Relaxed surfaces of GaLuCs2O4 (P1)

Miller indices refer to the conventional cell with roughly a = 6.2 Å, b = 6.2 Å, c = 36.8 Å, alpha = 90.0°, beta = 89.8°, gamma = 120.3°. A slab's termination, or an adsorbate's site, needn't be the most stable one. Unless it was free, the lattice is the bulk crystal's, which may come from another functional.

A (001) slab (28 Cs, 14 Ga, 14 Lu and 56 O atoms), relaxed in r2SCAN with the first 84 atoms held:
112
Lattice="6.159 0 0 0.0413 10.6423 0 0 0 53.2301" pbc="T T F"
Cs 3.11 5.298 13.731
Cs 0.051 10.619 13.731
Ga 3.08 1.83 14.228
Ga 6.18 7.151 14.228
O 3.003 0.066 14.737
O 4.732 2.48 14.725
O 6.103 5.387 14.737
O 1.673 7.802 14.725
O 1.806 2.77 15.173
O 4.906 8.091 15.173
Lu 6.167 3.577 15.705
Lu 3.108 8.898 15.705
Cs 3.217 1.753 17.545
Cs 0.158 7.074 17.545
O 5.905 3.654 17.787
O 2.846 8.975 17.787
Cs 0.083 0.017 19.303
Cs 3.183 5.338 19.303
Ga 0.025 3.603 19.592
Ga 3.125 8.924 19.592
O 1.495 2.637 20.138
O 4.595 7.958 20.138
O 0.258 5.296 20.292
O 3.358 10.617 20.292
O 4.721 2.895 20.476
O 1.662 8.216 20.476
Lu 3.102 1.826 21.139
Lu 0.043 7.147 21.139
Cs 0.168 3.684 22.896
Cs 3.268 9.006 22.896
O 2.866 1.717 23.214
O 5.967 7.038 23.214
Cs 0.121 0.151 24.118
Cs 3.222 5.473 24.118
Ga 3.146 1.816 25.064
Ga 0.087 7.137 25.064
O 4.462 3.078 25.383
O 1.403 8.399 25.383
O 3.69 0.154 25.68
O 0.631 5.475 25.68
O 1.532 2.252 25.862
O 4.632 7.573 25.862
Lu 0.047 3.606 26.394
Lu 3.147 8.927 26.394
Cs 0.132 0.012 27.801
Cs 3.233 5.333 27.801
O 5.751 3.628 28.393
O 2.692 8.949 28.393
Cs 3.289 1.72 29.08
Cs 0.23 7.041 29.08
Ga 0.175 3.423 30.163
Ga 3.275 8.744 30.163
O 1.708 4.441 30.308
O 4.808 9.762 30.308
O 0.636 1.645 30.399
O 3.736 6.966 30.399
O 4.945 3.927 31.271
O 1.886 9.248 31.271
Lu 3.3 5.201 31.392
Lu 0.241 10.522 31.392
Cs 3.197 1.676 32.932
Cs 0.139 6.997 32.932
O 5.801 0.196 33.342
O 2.742 5.517 33.342
Cs 0.063 3.466 34.592
Cs 3.163 8.787 34.592
Ga 3.078 5.251 35.12
Ga 6.178 10.572 35.12
O 3.283 3.473 35.548
O 0.225 8.795 35.548
O 1.493 0.813 35.665
O 4.593 6.135 35.665
O 4.7 0.58 36.073
O 1.641 5.902 36.073
Lu 3.083 1.712 36.595
Lu 6.184 7.033 36.595
Cs 3.241 5.224 38.441
Cs 0.182 10.545 38.441
O 2.872 1.9 38.676
O 5.972 7.221 38.676
Cs 0.11 3.512 40.207
Cs 3.21 8.833 40.207
Ga 3.123 1.785 40.481
Ga 0.064 7.106 40.481
Cs 0.236 3.958 8.083
O 4.866 6.481 9.404
O 1.225 1.605 9.58
O 3.895 3.696 9.715
Ga 3.485 5.438 9.759
Ga 0.173 0.205 9.902
O 0.895 9.238 10.145
O 1.873 5.893 10.346
O 4.642 0.477 10.36
Lu 3.131 1.9 10.444
Lu 0.296 7.273 10.485
Cs 3.288 8.911 11.986
Cs 0.06 3.62 12.1
O 2.748 2.102 12.431
O 5.847 7.252 12.42
O 4.649 0.81 40.859
O 1.488 6.052 40.939
O 0.365 8.749 41.234
O 3.368 3.428 41.3
O 4.724 6.397 41.253
O 1.737 1.007 41.451
Lu 3.118 5.38 41.985
Lu 6.194 10.618 42.009
Cs 3.461 2.004 43.882
O 2.991 5.925 43.947
Cs 0.034 6.602 43.883
O 5.477 10.411 43.915
Cs 3.132 8.826 44.215

A (001) slab (14 Cs, 7 Ga, 7 Lu and 28 O atoms), relaxed in r2SCAN with the first 40 atoms held:
56
Lattice="6.1377 0 0 3.0695 5.3396 0 0 0 51.6529" pbc="T T F"
Cs 6.221 3.662 13.737
O 2.844 1.601 13.98
Cs 6.165 0.081 15.495
Ga 3.026 1.818 15.784
O 4.597 2.61 16.33
O 1.675 2.863 16.485
O 2.911 0.196 16.668
Lu 6.101 3.599 17.332
Cs 3.027 1.982 19.088
O 6.077 3.341 19.406
Cs 6.067 0.181 20.311
Ga 6.131 3.632 21.257
O 2.623 0.063 21.575
O 7.843 3.276 21.872
O 4.948 2.45 22.055
Lu 3.035 1.837 22.586
Cs 6.193 0.121 23.994
O 2.789 1.454 24.586
Cs 6.285 3.709 25.272
Ga 3.257 1.857 26.356
O 3.139 3.694 26.501
O 5.028 1.371 26.591
O 2.128 0.905 27.464
Lu 0.204 0.113 27.584
Cs 6.278 3.607 29.125
O 8.859 5.127 29.535
Cs 3.164 1.782 30.784
Ga 3.119 5.285 31.313
O 4.763 4.578 31.741
O 6.177 1.7 31.858
O 7.977 4.364 32.266
Lu 6.19 3.527 32.788
Cs 0.154 0.073 34.633
O 5.921 3.437 34.869
Cs 3.148 1.846 36.399
Ga 6.147 3.597 36.673
O 7.722 4.387 37.211
O 4.802 4.61 37.434
O 6.065 1.954 37.517
Lu 6.146 0.034 38.229
Cs 3.12 1.983 8.287
O 5.695 3.185 8.634
Cs 6.161 0.127 10.165
Ga 6.076 3.594 10.351
O 3.112 0.053 10.83
O 7.653 2.849 11.004
O 4.723 2.86 11.419
Lu 3.04 1.816 11.9
Cs 6.175 3.638 39.976
O 9.12 5.251 40.325
Cs 3.07 1.796 41.87
Ga 9.191 5.333 42.153
O 6.133 1.747 42.732
O 4.572 4.489 42.77
O 7.715 4.477 42.854
Lu 6.122 3.548 43.598

A (1-11) slab (28 Cs, 14 Ga, 14 Lu and 56 O atoms), relaxed in r2SCAN with the first 43 atoms held:
112
Lattice="6.1377 0 0 -3.2025 37.2297 0 0 0 28.6557" pbc="T T F"
O 1.529 16.976 12.236
O -0.279 8.64 12.268
O -1.221 27.304 12.271
Cs 0.021 35.728 12.333
Lu -0.033 10.673 12.362
Ga 3.018 22.964 12.357
O 1.96 6.643 12.471
O -1.394 16.859 12.509
Lu -0.124 32.163 12.806
Ga 0.189 6.945 12.919
O 1.88 11.287 12.893
Cs 3.153 19.692 12.908
O -0.236 30.078 12.906
O 1.676 27.746 13.08
O 3.009 14.035 13.398
Lu 3.032 16.125 13.358
Ga -0.08 28.269 13.372
O 3.108 1.477 13.547
Cs 0.096 2.551 13.475
O 4.775 11.585 13.684
Ga 3.063 12.245 13.95
Cs 0.027 23.705 14.022
O 3.277 22.722 14.166
Cs 3.015 34.232 14.338
Cs 3.217 8.281 14.597
O -0.205 33.141 14.605
O 0.071 7.063 14.758
Cs 0.028 18.202 14.899
Cs 3.21 4.454 15.046
Cs 2.982 29.46 15.109
O 2.913 17.058 15.181
O -0.527 28.099 15.16
Lu 3.122 0.817 15.487
Cs 3.056 25.676 15.543
O 2.625 12.182 15.747
Cs -0.07 13.45 15.684
O -0.349 35.974 15.695
Cs 0.057 9.796 16.149
Lu 3.042 22.007 16.078
Ga -0.124 34.211 16.11
O 4.909 1.452 16.242
O 2.845 19.919 16.188
O 1.695 2.002 16.379
Cs 3.138 1.045 8.098
O 0.077 0.928 8.391
Cs 3.172 22.268 8.634
O 0.375 22.189 9.011
Cs 0.015 7.335 9.42
Cs 0.116 3.53 9.626
O 3.536 6.491 9.657
Cs -0.05 28.463 9.757
O 2.459 27.451 9.999
Cs 0.154 24.779 10.147
Lu 0.096 0.1 10.198
Cs 3.101 12.587 10.353
O -0.496 11.575 10.606
O 2.64 35.253 10.611
Lu 0.016 21.32 10.768
O 1.952 0.608 10.946
Cs 3.09 8.982 10.87
O -0.274 19.207 10.949
Ga 2.958 33.635 11.146
O 4.861 1.281 11.221
O 2.691 3.48 11.266
Cs 3.039 30.057 11.339
Lu 3.327 5.474 11.389
O -1.615 22.386 11.498
O -1.614 32.924 11.573
Ga 3.157 1.777 11.702
Ga -0.019 17.671 11.701
Lu 2.952 26.702 11.805
O 1.666 32.67 11.91
Cs 0.01 14.075 11.986
O 1.569 21.875 12
O 2.527 24.683 12.044
O 5.192 5.62 12.34
Ga 0.059 2.599 16.611
O -0.321 4.304 16.578
Lu 0.237 6.285 16.651
Ga 3.074 18.168 16.687
O 1.472 23.041 16.945
O 1.507 33.808 16.865
O -0.379 25.439 16.996
Cs -0.068 31.023 17.015
Lu -0.117 27.49 17.078
O 2.237 6.52 17.179
O -1.46 22.577 17.225
Ga -0.126 23.722 17.235
O -1.438 33.647 17.271
O -1.418 17.756 17.389
O 1.808 28.112 17.533
O 2.815 9.429 17.57
Lu 3.028 11.484 17.662
Cs 3.086 15.005 17.661
O 5.094 7.472 17.774
Ga 3.359 7.75 17.768
Cs -2.964 36.417 17.818
O 1.79 17.656 17.907
O 4.941 12.139 18.107
Lu 2.931 33.035 18.163
O -1.457 28.517 18.268
Ga 3.039 29.151 18.298
O 2.749 30.891 18.289
Cs 0.232 20.398 18.478
Lu -0.012 17.019 18.728
O -0.184 14.879 18.842
O 1.684 12.464 18.877
Ga 0.06 13.134 18.887
O 2.78 34.226 19.742
Cs -0.104 34.359 20.097
O -0.238 18.161 20.332
Cs 3.076 18.306 20.743

A (011) slab (28 Cs, 14 Ga, 14 Lu and 56 O atoms), relaxed in r2SCAN with the first 42 atoms held:
112
Lattice="6.159 0 0 -2.9603 37.2184 0 0 0 28.3667" pbc="T T F"
O -1.339 21.365 12.043
O 1.352 10.321 12.059
Ga 3.179 15.029 12.221
Lu 0.145 27.324 12.17
Cs 0.14 2.26 12.258
O 1.594 20.993 12.252
O -0.31 29.307 12.428
O -1.115 32.198 12.536
O -1.598 26.248 12.55
Lu 0.034 5.835 12.657
Cs 3.315 18.302 12.763
Ga 0.273 31.03 12.88
O -0.193 7.893 12.95
O 4.588 10.57 12.983
Ga 0.061 9.726 13.245
Lu 3.201 21.872 13.195
O 1.63 26.607 13.435
Cs 0.161 35.421 13.458
O 2.965 23.91 13.593
O -2.777 36.369 13.585
Ga 3.244 25.756 13.755
Cs 0.108 14.277 13.986
O 3.102 15.285 14.039
Cs 3.169 3.768 14.201
O 0.231 4.785 14.402
Cs 3.388 29.718 14.413
Cs 0.182 19.799 14.728
O 0.734 31.014 14.673
Cs 3.225 8.564 14.81
O 3.416 20.773 14.908
O 0.621 9.959 14.998
Cs 3.296 33.527 14.998
Cs 0.22 24.586 15.271
Cs 3.167 12.317 15.462
O 3.789 26.132 15.488
Lu 3.182 37.158 15.476
O 5.93 2.027 15.582
Ga 0.023 3.797 15.95
Cs 0.231 28.213 15.926
Lu 3.165 15.99 15.967
O 2.904 18.062 16.183
O 1.592 36.112 16.236
Cs -2.908 36.679 8.135
O 0.451 36.925 8.477
Cs 3.089 15.467 8.633
O 0.053 15.714 8.911
Cs 0.252 30.552 9.305
Cs 0.159 9.566 9.466
O -2.253 31.57 9.537
Cs 0.118 34.389 9.678
O 3.808 10.55 9.841
Cs 3.165 25.537 9.986
Lu 3.087 0.647 10.21
Cs -0.094 13.197 10.211
O 0.775 26.757 10.319
O 2.828 2.758 10.473
Lu 0.11 16.662 10.662
Cs 3.27 29.041 10.748
O -1.547 36.897 10.946
Ga 3.04 4.396 10.996
O -0.173 18.771 10.952
Cs 3.306 7.931 11.091
O 2.796 34.491 11.182
Lu 3.407 32.487 11.265
O 4.609 0.036 11.459
O 1.685 5.445 11.469
O 1.938 16.147 11.462
O 4.558 5.068 11.635
Lu 3.168 11.27 11.621
Ga 0.065 20.373 11.56
Cs 0.203 23.944 11.601
O 2.868 13.318 11.72
Ga 3.123 36.192 11.746
O 4.879 15.601 11.787
O 1.834 31.289 11.947
O -0.232 33.733 16.38
Ga 3.146 19.849 16.516
Lu 0.471 31.795 16.561
Ga 0.004 35.454 16.628
O -1.339 36.589 16.638
O 4.629 4.477 16.683
Cs 0.035 7.023 16.774
O -0.131 12.619 16.785
O -1.179 15.46 16.826
Lu 0.071 10.563 16.886
O 1.424 4.189 17.065
Ga 0.131 14.319 17.127
O 1.759 14.979 17.112
O 1.571 20.564 17.153
O 4.356 9.777 17.266
Cs 3.188 23.094 17.29
Lu 3.243 26.672 17.412
O 2.909 28.714 17.373
O -0.922 30.549 17.439
O 2.38 31.7 17.376
Ga 3.497 30.368 17.638
O 4.515 20.262 17.661
O 1.423 25.744 17.738
Cs 3.343 1.63 17.764
Lu 3.111 5.03 17.964
O 3.094 7.168 18.023
Ga 3.009 8.925 18.065
O 1.479 9.78 18.169
Cs 0.382 17.689 18.307
Lu 0.086 21.091 18.49
O 0.046 23.223 18.537
Ga 0.033 24.982 18.554
O -1.46 25.896 18.64
O 3.419 3.917 19.579
Cs 0.096 3.774 19.959
O 0.467 19.999 20.105
Cs 3.258 19.892 20.562

A (10-1) slab (28 Cs, 14 Ga, 14 Lu and 56 O atoms), relaxed in r2SCAN with the first 44 atoms held:
112
Lattice="6.1584 0 0 -3.0932 37.2519 0 0 0 28.418" pbc="T T F"
Lu 3.062 32.585 12.072
O -1.639 36.907 12.086
O 3.088 2.728 12.282
Ga 3.114 4.553 12.29
O 1.561 36.822 12.309
Lu 0.001 16.77 12.364
Cs 3.142 29.015 12.474
O -0.376 27.109 12.838
Lu 3.032 0.71 12.861
Cs -0.012 13.104 12.916
Cs 3.257 25.36 12.934
O 2.613 11.066 13.334
Cs 0.121 9.336 13.464
O -0.062 21.413 13.454
Cs -0.035 34.355 13.513
Cs 3.122 20.601 13.674
O 3.015 5.343 13.951
Cs 0.049 30.553 14.134
O 2.789 32.768 14.13
Cs 0.032 4.553 14.159
Cs 3.05 15.083 14.448
O 0.209 16.531 14.381
O -0.166 24.697 14.633
Ga 0.06 26.555 14.552
O 2.868 0.482 14.883
Ga 3.109 10.51 15.035
O 1.813 26.944 15.002
Cs 3.034 36.248 14.964
O 3.01 8.639 15.072
Lu 0.046 22.667 15.084
O 4.845 10.999 15.45
O 2.937 30.045 15.389
Lu 3.126 6.612 15.57
Cs 0.041 19.131 15.746
Ga 3.053 31.885 15.73
O -1.103 27.356 15.755
O 0.08 14.008 15.959
O 1.785 22.137 16.033
Ga 0.038 15.827 16.076
Lu 3.146 28.126 16.081
Cs 3.087 3.076 16.241
O 1.918 11.178 16.291
O -1.445 21.992 16.314
O -1.454 32.147 16.512
Cs 0.036 20.657 7.793
O 2.944 20.629 8.208
Cs 3.054 4.348 8.467
O -0.198 4.498 8.818
O 2.702 23.846 9.69
Ga 3.097 25.558 9.734
Lu 3.063 21.741 9.84
O -1.375 26.042 9.897
Cs 3.41 18.356 9.953
O -0.339 7.911 10.115
Ga 0.009 9.63 10.224
Lu -0.003 5.799 10.312
O 1.684 10.166 10.322
O -0.457 29.277 10.328
O 1.912 26.651 10.491
Cs -0.057 2.371 10.722
O -1.261 21.267 10.695
Lu -0.034 27.322 10.796
Ga -0.004 30.869 10.887
O 4.967 10.694 11.008
O 2.582 13.358 11.101
O 1.67 20.894 11.148
Ga 3.018 15.043 11.201
Cs 0.118 23.761 11.167
O 2.95 34.407 11.164
O 1.762 5.244 11.258
Lu 3.017 11.357 11.342
O 1.784 16.284 11.402
O 1.651 31.251 11.354
Cs 3.174 7.814 11.609
O 4.664 15.522 11.626
O 4.746 5.149 11.674
Ga 3.027 36.065 11.685
Ga -0.001 20.507 11.804
O -1.216 31.793 11.79
O -0.439 18.754 12.085
O -0.095 35.252 16.371
O 4.87 6.193 16.62
Lu 0.046 12.064 16.615
Cs 3.352 24.768 16.634
Ga 0.005 37.052 16.594
O 4.561 16.454 16.651
Ga 3.16 21.229 16.741
O 1.595 6.108 16.889
O 1.769 32.311 16.987
O 1.362 16.548 17.115
O 4.728 0.421 17.165
Ga 0.085 5.246 17.25
Cs 0.173 8.766 17.228
O 3.027 19.567 17.22
Lu -0.013 33.409 17.316
O -0.022 3.538 17.56
O 1.794 0.537 17.651
Lu 3.113 17.464 17.722
Cs 0.398 29.972 17.817
O 2.545 27.778 17.99
Lu 0.026 1.465 18.196
Cs 0.306 26.37 18.19
Cs 3.411 14.095 18.303
O -0.572 11.698 18.508
Cs 3.265 10.445 18.795
Cs -2.913 35.383 19.013
O -0.555 33.366 19.252
Cs 3.475 31.714 19.368
O 3.379 16.736 19.551
Cs 0.125 16.497 19.887
O 5.956 0.827 20.061
Cs 3.137 0.453 20.384
